Relaxed structures from a DFT study of Ag on Sn's site in SnO2 (P42/mnm)

They can include metastable forms and reference structures, such as a clean host or a free molecule. Learned potentials proposed many of the starting structures, and made any amorphous part.

The perfect supercell (80 O and 40 Sn atoms), relaxed in HSE06:
120
Lattice="9.5091 -4.7546 -6.3757 -4.7546 -9.5091 6.3757 -9.5091 4.7546 -6.3757" pbc="T T T"
O 0.922 -0.922 -11.157
O 1.455 -3.299 -9.563
O -1.456 -1.455 -9.563
Sn 0 0 -9.563
O -3.299 1.456 -9.563
O -3.833 -5.676 -7.969
O -0.922 -3.833 -7.97
O 3.833 -3.833 -7.97
Sn -2.377 -2.377 -7.969
Sn 2.377 -2.377 -7.969
O -3.833 -0.922 -7.969
O 0.922 -0.922 -7.969
O -5.676 0.922 -7.969
O -3.299 -8.054 -6.375
O -1.456 -6.21 -6.376
O 3.299 -6.21 -6.376
Sn -4.755 -4.754 -6.375
Sn 0 -4.754 -6.376
Sn 4.754 -4.754 -6.376
O -3.299 -3.299 -6.375
O 1.455 -3.299 -6.375
O 6.21 -3.299 -6.375
O -6.21 -1.455 -6.376
O -1.456 -1.456 -6.376
Sn -4.755 0 -6.375
Sn 0 0 -6.376
O -8.054 1.456 -6.375
O -3.299 1.456 -6.375
O -5.676 -8.587 -4.782
O -0.922 -8.587 -4.782
O 3.833 -8.587 -4.782
Sn -7.132 -7.132 -4.782
Sn -2.377 -7.132 -4.782
Sn 2.377 -7.132 -4.782
Sn 7.132 -7.132 -4.782
O -3.833 -5.676 -4.781
O 0.922 -5.676 -4.782
O 5.676 -5.676 -4.782
O -5.676 -3.833 -4.782
O -0.922 -3.833 -4.782
O 3.833 -3.833 -4.782
Sn -7.132 -2.377 -4.782
Sn -2.377 -2.377 -4.782
Sn 2.377 -2.377 -4.782
O -8.587 -0.922 -4.782
O -3.833 -0.922 -4.782
O 0.922 -0.922 -4.782
O -5.676 0.922 -4.782
Sn -7.132 2.377 -4.782
O -1.456 -10.965 -3.188
Sn 0 -9.509 -3.188
Sn 4.754 -9.509 -3.188
O -3.299 -8.053 -3.188
O 1.455 -8.054 -3.188
O 6.21 -8.054 -3.188
O -6.21 -6.21 -3.188
O -1.456 -6.21 -3.188
O 3.299 -6.21 -3.188
Sn -9.509 -4.755 -3.188
Sn -4.755 -4.754 -3.188
Sn 0 -4.754 -3.188
Sn 4.754 -4.755 -3.188
O -8.054 -3.299 -3.188
O -3.299 -3.299 -3.188
O 1.455 -3.299 -3.188
O -10.965 -1.455 -3.188
O -6.21 -1.455 -3.188
O -1.456 -1.456 -3.188
Sn -9.509 0 -3.188
Sn -4.755 0 -3.188
Sn 0 0 -3.188
O -3.299 1.456 -3.188
Sn 2.377 -11.886 -1.594
O 0.922 -10.431 -1.594
O -5.676 -8.587 -1.594
O -0.922 -8.587 -1.594
O 3.833 -8.587 -1.594
Sn -7.132 -7.132 -1.594
Sn -2.377 -7.132 -1.594
Sn 2.377 -7.132 -1.594
O -8.588 -5.676 -1.594
O -3.833 -5.676 -1.594
O 0.922 -5.676 -1.594
O -10.431 -3.833 -1.594
O -5.676 -3.833 -1.594
O -0.922 -3.833 -1.594
Sn -11.887 -2.377 -1.594
Sn -7.132 -2.377 -1.594
Sn -2.377 -2.377 -1.594
Sn 2.377 -2.377 -1.594
O -8.588 -0.922 -1.594
O -3.833 -0.922 -1.594
O 0.922 -0.922 -1.594
O -1.456 -10.965 0
O 3.299 -10.965 0
Sn 0 -9.509 0
O -3.299 -8.053 0
O 1.455 -8.054 0
O -10.965 -6.21 0
O -6.21 -6.21 0
O -1.456 -6.21 0
Sn -9.509 -4.754 0
Sn -4.755 -4.754 0
Sn 0 -4.754 0
O -8.054 -3.299 0
O -3.299 -3.299 0
O -1.456 -1.455 0
Sn 0 0 0
O 0.922 -10.431 1.594
O -5.676 -8.587 1.594
O -0.922 -8.587 1.594
Sn -7.132 -7.132 1.594
Sn -2.377 -7.132 1.594
O -8.588 -5.676 1.594
O -3.833 -5.676 1.594
O -0.922 -3.833 1.594
O -1.456 -10.965 3.188
O -3.299 -8.054 3.188
O -6.21 -6.21 3.188
O -5.676 -8.587 4.782

A periodic cell (1 Ag, 80 O and 39 Sn atoms, charge +1), relaxed in HSE06:
120
Lattice="9.5091 -4.7546 -6.3757 -4.7546 -9.5091 6.3757 -9.5091 4.7546 -6.3757" pbc="T T T"
O 0.9 -0.895 -11.205
O 1.437 -3.274 -9.578
O -1.445 -1.452 -9.56
Sn 0 0 -9.556
O -3.269 1.437 -9.578
O -3.835 -5.684 -7.966
O -0.928 -3.845 -7.966
O 3.835 -3.829 -7.977
Sn -2.374 -2.381 -7.964
Sn 2.374 -2.379 -7.97
O -3.824 -0.924 -7.972
O 0.921 -0.922 -7.973
O -5.658 0.922 -7.973
O -3.346 -8.092 -6.376
O -1.49 -6.245 -6.376
O 3.297 -6.208 -6.376
Sn -4.754 -4.752 -6.376
Sn -0.006 -4.763 -6.376
Sn 4.748 -4.753 -6.376
O -3.299 -3.301 -6.376
O 1.452 -3.303 -6.376
O 6.203 -3.293 -6.376
O -6.208 -1.454 -6.376
O -1.45 -1.457 -6.376
Sn -4.742 -0.008 -6.376
Sn 0 0 -6.376
O -8.045 1.45 -6.376
O -3.293 1.455 -6.376
O -5.655 -8.613 -4.829
O -0.933 -8.59 -4.788
O 3.841 -8.584 -4.782
Sn -7.15 -7.115 -4.794
Sn -2.388 -7.14 -4.765
Sn 2.377 -7.131 -4.781
Sn 7.142 -7.123 -4.765
O -3.835 -5.684 -4.785
O 0.914 -5.678 -4.782
O 5.688 -5.673 -4.788
O -5.677 -3.836 -4.78
O -0.928 -3.844 -4.785
O 3.835 -3.829 -4.774
Sn -7.132 -2.377 -4.782
Sn -2.374 -2.381 -4.787
Sn 2.374 -2.379 -4.781
O -8.587 -0.918 -4.78
O -3.824 -0.924 -4.779
O 0.921 -0.922 -4.778
O -5.659 0.921 -4.779
Sn -7.114 2.361 -4.794
O -1.486 -10.946 -3.203
Sn -0.009 -9.5 -3.19
Sn 4.759 -9.507 -3.186
O -3.311 -8.057 -3.184
O 1.454 -8.053 -3.189
O 6.216 -8.05 -3.184
O -6.192 -6.234 -3.203
O -1.462 -6.213 -3.184
O 3.3 -6.21 -3.189
Sn -4.751 -4.752 -3.19
Sn -0.004 -4.756 -3.186
Sn 4.763 -4.764 -3.19
Sn -9.518 -4.745 -3.185
O -8.055 -3.299 -3.187
O -3.293 -3.296 -3.191
O 1.437 -3.274 -3.173
O -10.971 -1.458 -3.191
O -6.209 -1.455 -3.187
O -1.444 -1.452 -3.191
Sn -9.514 -0.002 -3.19
Sn -4.746 -0.009 -3.185
Sn 0 0 -3.196
O -3.269 1.438 -3.173
Sn 2.359 -11.869 -1.581
O 0.904 -10.43 -1.597
O -5.676 -8.587 -1.598
O -0.931 -8.585 -1.596
O 3.833 -8.591 -1.596
Sn -7.129 -7.13 -1.595
Sn -2.381 -7.128 -1.588
Sn 2.377 -7.132 -1.593
O -8.59 -5.679 -1.601
O -3.827 -5.664 -1.591
O 0.922 -5.672 -1.595
O -10.442 -3.835 -1.587
O -5.669 -3.83 -1.594
O -0.92 -3.824 -1.591
Sn -11.897 -2.385 -1.611
Sn -7.132 -2.377 -1.595
Sn -2.367 -2.369 -1.611
Sn 2.395 -2.394 -1.582
O -8.595 -0.924 -1.593
O -3.821 -0.919 -1.587
O 0.9 -0.896 -1.547
O -1.462 -10.964 0
O 3.29 -10.958 0
Sn -0.013 -9.5 0
O -3.305 -8.051 0
O 1.453 -8.054 0
O -10.958 -6.215 0
O -6.207 -6.206 0
O -1.456 -6.208 0
Sn -9.503 -4.755 0
Sn -0.001 -4.757 0
Sn -4.749 -4.745 0
O -8.052 -3.3 0
O -3.265 -3.263 0
O -1.409 -1.417 0
Ag 0 0 0
O 0.903 -10.43 1.598
O -5.676 -8.587 1.598
O -0.931 -8.585 1.596
Sn -7.129 -7.13 1.595
Sn -2.381 -7.128 1.588
O -8.59 -5.679 1.602
O -3.827 -5.664 1.591
O -0.919 -3.824 1.591
O -1.486 -10.946 3.202
O -3.31 -8.057 3.184
O -6.192 -6.234 3.203
O -5.655 -8.613 4.829

A periodic cell (1 Ag, 80 O and 39 Sn atoms, net moment 1 μB), relaxed in HSE06:
120
Lattice="9.5091 -4.7546 -6.3757 -4.7546 -9.5091 6.3757 -9.5091 4.7546 -6.3757" pbc="T T T"
O 0.96 -0.958 -11.07
Sn 0.017 -0.017 -9.558
O -3.277 1.443 -9.577
O 1.469 -3.325 -9.546
O -1.459 -1.452 -9.549
O -3.838 -5.68 -7.975
O -0.929 -3.843 -7.964
O 3.835 -3.84 -7.964
Sn -2.382 -2.381 -7.966
Sn 2.379 -2.386 -7.958
O -3.837 -0.923 -7.97
O 0.928 -0.929 -7.953
O -5.675 0.929 -7.974
O -3.332 -8.081 -6.377
O -1.482 -6.239 -6.375
O 3.3 -6.209 -6.376
Sn -4.758 -4.759 -6.379
Sn -0.011 -4.766 -6.373
Sn 4.758 -4.753 -6.373
O -3.304 -3.304 -6.377
O 1.451 -3.308 -6.365
O 6.204 -3.292 -6.381
O -6.212 -1.453 -6.377
O -1.458 -1.459 -6.377
Sn -4.755 0.003 -6.379
Sn 0 0 -6.376
O -8.047 1.449 -6.37
O -3.299 1.46 -6.386
O -5.648 -8.616 -4.802
O -0.931 -8.593 -4.781
O 3.844 -8.574 -4.791
Sn -2.395 -7.151 -4.772
Sn -7.125 -7.138 -4.8
Sn 2.376 -7.131 -4.783
Sn 7.151 -7.115 -4.772
O -3.833 -5.679 -4.785
O 0.915 -5.679 -4.78
O 5.682 -5.672 -4.782
O -5.673 -3.832 -4.782
O -0.932 -3.845 -4.784
O 3.829 -3.831 -4.776
Sn -7.13 -2.377 -4.782
Sn -2.382 -2.38 -4.786
Sn 2.368 -2.376 -4.774
O -8.591 -0.925 -4.779
O -3.834 -0.922 -4.785
O 0.916 -0.917 -4.776
O -5.677 0.914 -4.784
Sn -7.123 2.368 -4.769
O -1.435 -10.983 -3.17
Sn -0.002 -9.51 -3.187
Sn 4.755 -9.503 -3.193
O 1.455 -8.054 -3.19
O 6.213 -8.05 -3.191
O -3.307 -8.046 -3.173
O -6.193 -6.226 -3.203
O -1.459 -6.213 -3.19
O 3.296 -6.208 -3.189
Sn -9.51 -4.755 -3.188
Sn -4.748 -4.752 -3.191
Sn -0.007 -4.756 -3.185
Sn 4.755 -4.753 -3.188
O -8.051 -3.301 -3.187
O -3.296 -3.295 -3.186
O 1.438 -3.282 -3.173
O -10.968 -1.458 -3.185
O -6.21 -1.454 -3.186
O -1.448 -1.462 -3.203
Sn -9.51 -0.005 -3.183
Sn -4.753 0.002 -3.188
O -3.32 1.475 -3.205
Sn 2.368 -11.876 -1.607
O 0.922 -10.423 -1.592
O -5.671 -8.591 -1.599
O -0.921 -8.587 -1.591
O 3.836 -8.583 -1.597
Sn -7.123 -7.132 -1.602
Sn -2.373 -7.128 -1.589
Sn 2.375 -7.132 -1.594
O -8.584 -5.678 -1.6
O -3.823 -5.664 -1.592
O 0.918 -5.677 -1.594
O -10.437 -3.836 -1.594
O -5.67 -3.83 -1.596
O -0.922 -3.829 -1.591
Sn -11.906 -2.393 -1.603
Sn -7.131 -2.377 -1.593
Sn -2.359 -2.358 -1.603
Sn 2.37 -2.37 -1.576
O -8.599 -0.934 -1.585
O -3.824 -0.916 -1.595
O 0.893 -0.892 -1.574
O -1.456 -10.969 0.01
O 3.292 -10.958 -0.006
Sn 0 -9.511 0.003
O 1.457 -8.055 0.001
O -3.297 -8.05 0.001
O -10.959 -6.217 0.005
O -6.206 -6.201 -0.011
O -1.452 -6.205 0.001
Sn -9.513 -4.755 -0.002
Sn -4.744 -4.743 -0.003
Sn 0.003 -4.75 0.003
O -8.055 -3.299 0
O -3.272 -3.269 -0.001
O -1.423 -1.428 0.001
Ag 0 0 0
O 0.92 -10.438 1.598
O -5.683 -8.579 1.577
O -0.918 -8.586 1.594
Sn -7.134 -7.122 1.582
Sn -2.373 -7.128 1.591
O -8.59 -5.668 1.588
O -3.826 -5.665 1.588
O -0.917 -3.828 1.599
O -1.477 -10.952 3.201
Sn -4.772 -9.491 3.182
O -3.296 -8.056 3.174
O -6.224 -6.184 3.17
O -5.715 -8.55 4.694

A periodic cell (1 Ag, 80 O and 39 Sn atoms, charge -1, net moment 2 μB), relaxed in HSE06:
120
Lattice="9.5091 -4.7546 -6.3757 -4.7546 -9.5091 6.3757 -9.5091 4.7546 -6.3757" pbc="T T T"
O 0.942 -0.943 -11.084
O 1.468 -3.319 -9.555
O -1.466 -1.461 -9.552
Sn 0 0.001 -9.571
O -3.32 1.471 -9.554
O -3.83 -5.664 -7.976
O -0.921 -3.83 -7.97
O 3.827 -3.835 -7.964
Sn -2.383 -2.377 -7.971
Sn 2.375 -2.376 -7.97
O -3.843 -0.92 -7.967
O 0.922 -0.922 -7.962
O -5.688 0.924 -7.968
O -3.26 -8.016 -6.376
O -1.442 -6.198 -6.376
O 3.3 -6.21 -6.376
Sn -4.755 -4.762 -6.376
Sn -0.001 -4.752 -6.376
Sn 4.762 -4.755 -6.376
O -3.303 -3.299 -6.376
O 1.455 -3.299 -6.376
O 6.2 -3.29 -6.376
O -6.214 -1.453 -6.376
O -1.462 -1.455 -6.376
Sn -4.763 0.008 -6.376
Sn 0 0.001 -6.376
O -8.048 1.446 -6.376
O -3.303 1.458 -6.376
O -0.909 -8.586 -4.774
O 3.829 -8.586 -4.783
Sn -7.12 -7.142 -4.781
Sn -2.382 -7.139 -4.785
Sn 2.377 -7.131 -4.783
Sn 7.136 -7.124 -4.785
O -3.83 -5.664 -4.775
O 0.925 -5.676 -4.783
O 5.663 -5.676 -4.773
O -5.675 -3.827 -4.783
O -0.921 -3.83 -4.782
O 3.828 -3.835 -4.787
Sn -7.132 -2.377 -4.782
Sn -2.383 -2.377 -4.781
Sn 2.375 -2.376 -4.782
O -8.589 -0.927 -4.783
O -3.843 -0.92 -4.784
O 0.922 -0.922 -4.789
O -5.688 0.924 -4.783
Sn -7.144 2.389 -4.781
O -5.697 -8.565 -4.709
O -1.435 -10.979 -3.178
Sn 0.007 -9.516 -3.186
Sn 4.753 -9.507 -3.19
O 1.459 -8.054 -3.187
O 6.205 -8.052 -3.192
O -3.289 -8.047 -3.176
O -6.223 -6.189 -3.179
O -1.451 -6.21 -3.192
O 3.295 -6.208 -3.187
Sn -9.502 -4.762 -3.189
Sn -4.756 -4.752 -3.186
Sn 0.001 -4.756 -3.19
Sn 4.747 -4.746 -3.186
O -8.051 -3.3 -3.189
O -3.304 -3.297 -3.184
O 1.468 -3.319 -3.197
O -10.96 -1.456 -3.184
O -6.214 -1.454 -3.189
O -1.466 -1.461 -3.2
Sn -9.508 -0.001 -3.186
Sn -4.762 0.008 -3.189
Sn 0 0.001 -3.18
O -3.321 1.471 -3.198
O 0.942 -0.943 -1.667
Sn 2.389 -11.897 -1.595
O 0.933 -10.431 -1.592
O -5.677 -8.586 -1.587
O -0.912 -8.588 -1.591
O 3.834 -8.581 -1.592
Sn -7.13 -7.132 -1.594
Sn -2.372 -7.131 -1.595
Sn 2.377 -7.131 -1.593
O -8.583 -5.673 -1.588
O -3.834 -5.678 -1.594
O 0.92 -5.681 -1.592
O -10.418 -3.831 -1.602
O -5.68 -3.832 -1.593
O -0.925 -3.844 -1.6
Sn -11.891 -2.384 -1.591
Sn -7.132 -2.377 -1.593
Sn -2.373 -2.369 -1.591
Sn 2.365 -2.365 -1.595
O -8.584 -0.922 -1.593
O -3.846 -0.922 -1.602
O -1.452 -10.966 0
O 3.293 -10.954 0
Sn 0.008 -9.516 0
O -3.293 -8.053 0
O 1.459 -8.055 0
O -10.955 -6.218 0
O -6.21 -6.208 0
O -1.452 -6.209 0
Sn -9.517 -4.753 0
Sn -4.754 -4.756 0
Sn 0 -4.746 0
O -8.055 -3.298 0
O -3.313 -3.309 0
O -1.495 -1.491 0
Ag 0 0.001 0
O 0.933 -10.432 1.593
O -5.677 -8.586 1.587
O -0.912 -8.588 1.591
Sn -7.13 -7.132 1.594
Sn -2.372 -7.131 1.595
O -8.583 -5.673 1.588
O -3.834 -5.678 1.594
O -0.925 -3.843 1.6
O -1.435 -10.979 3.178
O -3.289 -8.047 3.176
O -6.223 -6.189 3.179
O -5.697 -8.565 4.708

The perfect supercell (80 O and 40 Sn atoms), relaxed in DD-r2SCAN (24.3% exact exchange):
120
Lattice="9.4416 -4.7208 -6.343 -4.7208 -9.4416 6.343 -9.4416 4.7208 -6.343" pbc="T T T"
O 0.917 -0.917 -11.1
O 1.443 -3.277 -9.514
O -1.443 -1.443 -9.514
Sn 0 0 -9.514
O -3.278 1.443 -9.514
O -3.804 -5.638 -7.928
O -0.917 -3.804 -7.929
O 3.804 -3.804 -7.929
Sn -2.361 -2.36 -7.929
Sn 2.36 -2.36 -7.929
O -3.804 -0.917 -7.929
O 0.917 -0.917 -7.929
O -5.638 0.917 -7.929
O -3.278 -7.998 -6.343
O -1.443 -6.164 -6.343
O 3.277 -6.164 -6.343
Sn -4.721 -4.721 -6.343
Sn 0 -4.721 -6.343
Sn 4.721 -4.721 -6.343
O -3.278 -3.277 -6.343
O 1.443 -3.277 -6.343
O 6.164 -3.277 -6.343
O -6.164 -1.443 -6.343
O -1.444 -1.443 -6.343
Sn -4.721 0 -6.343
Sn 0 0 -6.343
O -7.998 1.443 -6.343
O -3.278 1.443 -6.343
O -5.638 -8.524 -4.757
O -0.917 -8.524 -4.757
O 3.804 -8.524 -4.757
Sn -7.081 -7.081 -4.757
Sn -2.361 -7.081 -4.757
Sn 2.36 -7.081 -4.757
Sn 7.081 -7.081 -4.757
O -3.804 -5.638 -4.757
O 0.917 -5.638 -4.757
O 5.638 -5.638 -4.757
O -5.638 -3.804 -4.757
O -0.917 -3.804 -4.757
O 3.804 -3.804 -4.757
Sn -7.081 -2.36 -4.757
Sn -2.361 -2.36 -4.757
Sn 2.36 -2.36 -4.757
O -8.525 -0.917 -4.757
O -3.804 -0.917 -4.757
O 0.917 -0.917 -4.757
O -5.638 0.917 -4.757
Sn -7.081 2.36 -4.757
O -1.443 -10.885 -3.171
Sn 0 -9.442 -3.171
Sn 4.721 -9.442 -3.171
O -3.278 -7.998 -3.171
O 1.443 -7.998 -3.171
O 6.164 -7.998 -3.171
O -6.164 -6.164 -3.171
O -1.443 -6.164 -3.171
O 3.277 -6.164 -3.171
Sn -9.442 -4.721 -3.171
Sn -4.721 -4.721 -3.171
Sn 0 -4.721 -3.171
Sn 4.721 -4.721 -3.171
O -7.998 -3.277 -3.171
O -3.278 -3.277 -3.171
O 1.443 -3.277 -3.171
O -10.885 -1.443 -3.171
O -6.164 -1.443 -3.171
O -1.444 -1.443 -3.171
Sn -9.442 0 -3.171
Sn -4.721 0 -3.171
Sn 0 0 -3.171
O -3.278 1.443 -3.171
Sn 2.36 -11.802 -1.586
O 0.917 -10.359 -1.585
O -5.638 -8.524 -1.586
O -0.917 -8.524 -1.586
O 3.804 -8.525 -1.586
Sn -7.081 -7.081 -1.586
Sn -2.361 -7.081 -1.586
Sn 2.36 -7.081 -1.586
O -8.525 -5.638 -1.585
O -3.804 -5.638 -1.585
O 0.917 -5.638 -1.585
O -10.359 -3.804 -1.586
O -5.638 -3.804 -1.586
O -0.917 -3.804 -1.586
Sn -11.802 -2.36 -1.586
Sn -7.081 -2.36 -1.586
Sn -2.361 -2.36 -1.586
Sn 2.36 -2.36 -1.586
O -8.525 -0.917 -1.586
O -3.804 -0.917 -1.585
O 0.917 -0.917 -1.585
O -1.443 -10.885 0
O 3.277 -10.885 0
Sn 0 -9.442 0
O -3.278 -7.998 0
O 1.443 -7.998 0
O -10.885 -6.164 0
O -6.164 -6.164 0
O -1.443 -6.164 0
Sn -9.442 -4.721 0
Sn -4.721 -4.721 0
Sn 0 -4.721 0
O -7.998 -3.277 0
O -3.278 -3.277 0
O -1.443 -1.443 0
Sn 0 0 0
O 0.917 -10.359 1.586
O -5.638 -8.524 1.586
O -0.917 -8.525 1.586
Sn -7.081 -7.081 1.586
Sn -2.361 -7.081 1.586
O -8.525 -5.638 1.586
O -3.804 -5.638 1.586
O -0.917 -3.804 1.586
O -1.443 -10.885 3.172
O -3.278 -7.998 3.172
O -6.164 -6.164 3.172
O -5.638 -8.524 4.757

A periodic cell (1 Ag, 80 O and 39 Sn atoms, charge +1), relaxed in DD-r2SCAN (24.3% exact exchange):
120
Lattice="9.4416 -4.7208 -6.343 -4.7208 -9.4416 6.343 -9.4416 4.7208 -6.343" pbc="T T T"
O 0.895 -0.891 -11.15
O 1.424 -3.253 -9.53
O -1.432 -1.44 -9.512
Sn 0 0 -9.507
O -3.246 1.424 -9.529
O -3.806 -5.646 -7.925
O -0.923 -3.815 -7.926
O 3.806 -3.8 -7.936
Sn -2.357 -2.364 -7.923
Sn 2.357 -2.362 -7.93
O -3.794 -0.919 -7.931
O 0.916 -0.917 -7.933
O -5.62 0.917 -7.932
O -3.324 -8.037 -6.343
O -1.476 -6.198 -6.343
O 3.276 -6.163 -6.343
Sn -4.72 -4.718 -6.343
Sn -0.006 -4.731 -6.343
Sn 4.714 -4.72 -6.343
O -3.277 -3.28 -6.343
O 1.44 -3.282 -6.343
O 6.158 -3.273 -6.343
O -6.161 -1.443 -6.343
O -1.437 -1.446 -6.343
Sn -4.708 -0.008 -6.343
Sn 0 0 -6.343
O -7.991 1.438 -6.343
O -3.27 1.443 -6.343
O -5.615 -8.551 -4.807
O -0.929 -8.528 -4.764
O 3.811 -8.522 -4.757
Sn -7.098 -7.065 -4.77
Sn 2.36 -7.081 -4.756
O -3.806 -5.646 -4.76
O 0.91 -5.64 -4.757
O 5.649 -5.635 -4.764
O -5.638 -3.808 -4.756
O -0.923 -3.815 -4.76
Sn -7.081 -2.36 -4.758
Sn -2.357 -2.364 -4.762
Sn 2.357 -2.362 -4.756
O -8.524 -0.913 -4.755
O -3.794 -0.919 -4.755
O 0.916 -0.917 -4.753
O -5.62 0.917 -4.754
Sn -7.064 2.344 -4.77
Sn -2.37 -7.089 -4.741
Sn 7.091 -7.074 -4.741
O 3.806 -3.8 -4.749
O -1.474 -10.866 -3.186
Sn -0.009 -9.433 -3.174
Sn 4.725 -9.44 -3.169
O -3.289 -8.002 -3.169
O 1.442 -7.999 -3.172
O 6.17 -7.996 -3.168
O -6.145 -6.189 -3.187
O -1.449 -6.167 -3.168
O 3.279 -6.164 -3.172
Sn -9.451 -4.712 -3.169
Sn -4.717 -4.719 -3.174
Sn -0.004 -4.722 -3.169
Sn 4.73 -4.73 -3.174
O -8 -3.278 -3.17
O -3.271 -3.275 -3.175
O 1.425 -3.253 -3.156
O -10.891 -1.446 -3.175
O -6.163 -1.443 -3.17
O -1.432 -1.44 -3.174
Sn -9.445 -0.002 -3.174
Sn -4.712 -0.009 -3.169
Sn 0 0 -3.179
O -3.247 1.425 -3.156
Sn 2.343 -11.786 -1.573
O 0.9 -10.358 -1.589
O -5.637 -8.524 -1.59
O -0.927 -8.523 -1.588
O 3.803 -8.529 -1.587
Sn -7.078 -7.079 -1.586
Sn -2.364 -7.078 -1.58
Sn 2.36 -7.081 -1.585
O -8.527 -5.642 -1.593
O -3.798 -5.626 -1.583
O 0.918 -5.634 -1.587
O -10.37 -3.807 -1.579
O -5.63 -3.801 -1.586
O -0.915 -3.795 -1.582
Sn -11.812 -2.368 -1.602
Sn -7.081 -2.361 -1.587
Sn -2.351 -2.353 -1.602
Sn 2.377 -2.377 -1.573
O -8.532 -0.92 -1.586
O -3.792 -0.914 -1.579
O 0.895 -0.891 -1.535
O -1.45 -10.884 0
O 3.27 -10.88 0
Sn -0.012 -9.434 0
O -3.283 -7.996 0
O 1.441 -7.999 0
O -10.879 -6.168 0
O -6.161 -6.16 0
O -1.444 -6.162 0
Sn -9.435 -4.722 0
Sn -4.715 -4.711 0
Sn 0 -4.724 0
O -7.997 -3.279 0
O -3.245 -3.243 0
O -1.396 -1.404 0
Ag 0 0 0
O 0.899 -10.359 1.589
O -5.637 -8.524 1.59
O -0.926 -8.523 1.588
Sn -7.078 -7.079 1.587
Sn -2.364 -7.078 1.581
O -8.527 -5.642 1.594
O -3.798 -5.626 1.583
O -0.915 -3.795 1.583
O -1.475 -10.866 3.187
O -3.289 -8.002 3.169
O -6.145 -6.189 3.187
O -5.615 -8.551 4.808

A periodic cell (1 Ag, 80 O and 39 Sn atoms, net moment 1 μB), relaxed in DD-r2SCAN (24.3% exact exchange):
120
Lattice="9.4416 -4.7208 -6.343 -4.7208 -9.4416 6.343 -9.4416 4.7208 -6.343" pbc="T T T"
O 0.953 -0.951 -11.014
O 1.457 -3.303 -9.498
O -1.447 -1.44 -9.5
Sn 0.015 -0.015 -9.509
O -3.257 1.432 -9.526
O -3.809 -5.643 -7.933
O -0.925 -3.815 -7.923
O 3.806 -3.811 -7.923
Sn -2.365 -2.364 -7.925
Sn 2.361 -2.37 -7.918
O -3.807 -0.918 -7.929
O 0.923 -0.924 -7.913
O -5.637 0.924 -7.933
O -3.277 1.448 -6.352
O -3.313 -8.029 -6.344
O -1.472 -6.194 -6.342
O 3.279 -6.163 -6.343
Sn -4.725 -4.725 -6.346
Sn -0.012 -4.734 -6.34
Sn 4.724 -4.72 -6.341
O -3.282 -3.283 -6.344
O 1.438 -3.288 -6.333
O 6.159 -3.271 -6.348
O -6.166 -1.441 -6.344
O -1.445 -1.447 -6.344
Sn -4.721 0.003 -6.346
Sn 0 0 -6.343
O -7.992 1.437 -6.338
O -5.613 -8.551 -4.774
O -0.927 -8.53 -4.756
O 3.816 -8.511 -4.765
Sn -7.074 -7.088 -4.774
Sn 2.36 -7.081 -4.758
O -3.805 -5.642 -4.76
O 0.91 -5.641 -4.755
O 5.644 -5.634 -4.757
O -5.635 -3.803 -4.757
O -0.927 -3.816 -4.76
O 3.801 -3.802 -4.751
Sn -7.08 -2.36 -4.757
Sn -2.365 -2.364 -4.762
O -8.528 -0.921 -4.755
O -3.804 -0.917 -4.76
O 0.912 -0.914 -4.753
O -5.638 0.91 -4.76
Sn -2.379 -7.1 -4.747
Sn 7.101 -7.064 -4.747
Sn 2.352 -2.361 -4.75
Sn -7.073 2.351 -4.746
O -1.424 -10.903 -3.155
Sn -0.002 -9.443 -3.171
Sn 4.722 -9.436 -3.176
O -3.285 -7.991 -3.156
O 1.443 -7.999 -3.173
O 6.168 -7.995 -3.174
O -6.148 -6.179 -3.185
O -1.447 -6.167 -3.173
O 3.275 -6.162 -3.172
Sn -9.442 -4.722 -3.172
Sn -4.714 -4.719 -3.173
Sn -0.007 -4.722 -3.169
Sn 4.721 -4.719 -3.171
O -7.996 -3.28 -3.17
O -3.274 -3.274 -3.17
O 1.427 -3.263 -3.157
O -1.436 -1.45 -3.186
O -10.889 -1.446 -3.168
O -6.164 -1.442 -3.169
Sn -9.443 -0.005 -3.166
Sn -4.719 0.002 -3.172
O -3.297 1.462 -3.188
Sn 2.352 -11.793 -1.597
O 0.917 -10.351 -1.583
O -5.633 -8.528 -1.59
O -0.917 -8.524 -1.583
O 3.807 -8.52 -1.588
Sn -7.073 -7.081 -1.593
Sn -2.356 -7.078 -1.581
Sn 2.359 -7.081 -1.586
O -8.522 -5.639 -1.591
O -3.794 -5.625 -1.583
O 0.914 -5.639 -1.586
O -10.365 -3.808 -1.585
O -5.631 -3.8 -1.587
O -0.916 -3.799 -1.582
Sn -11.822 -2.377 -1.596
Sn -7.081 -2.361 -1.585
Sn 2.353 -2.354 -1.568
Sn -2.342 -2.341 -1.596
O -8.537 -0.93 -1.577
O -3.794 -0.911 -1.587
O 0.892 -0.891 -1.569
O -1.444 -10.89 0.01
O 3.271 -10.879 -0.005
Sn 0 -9.444 0.003
O -3.276 -7.995 0.001
O 1.445 -8 0.002
O -10.88 -6.17 0.005
O -6.159 -6.154 -0.009
O -1.439 -6.159 0.001
Sn -9.445 -4.721 -0.002
Sn -4.709 -4.707 -0.002
Sn 0.004 -4.717 0.003
O -8 -3.278 0
O -3.249 -3.247 0
O -1.408 -1.412 0.001
Ag 0 0 0
O 0.916 -10.366 1.59
O -5.644 -8.517 1.571
O -0.914 -8.523 1.586
Sn -7.082 -7.072 1.575
Sn -2.356 -7.077 1.582
O -8.527 -5.63 1.58
O -3.796 -5.627 1.58
O -0.912 -3.798 1.591
O -1.464 -10.874 3.183
Sn -4.736 -9.426 3.166
O -3.274 -8.001 3.157
O -6.178 -6.139 3.156
O -5.674 -8.49 4.672
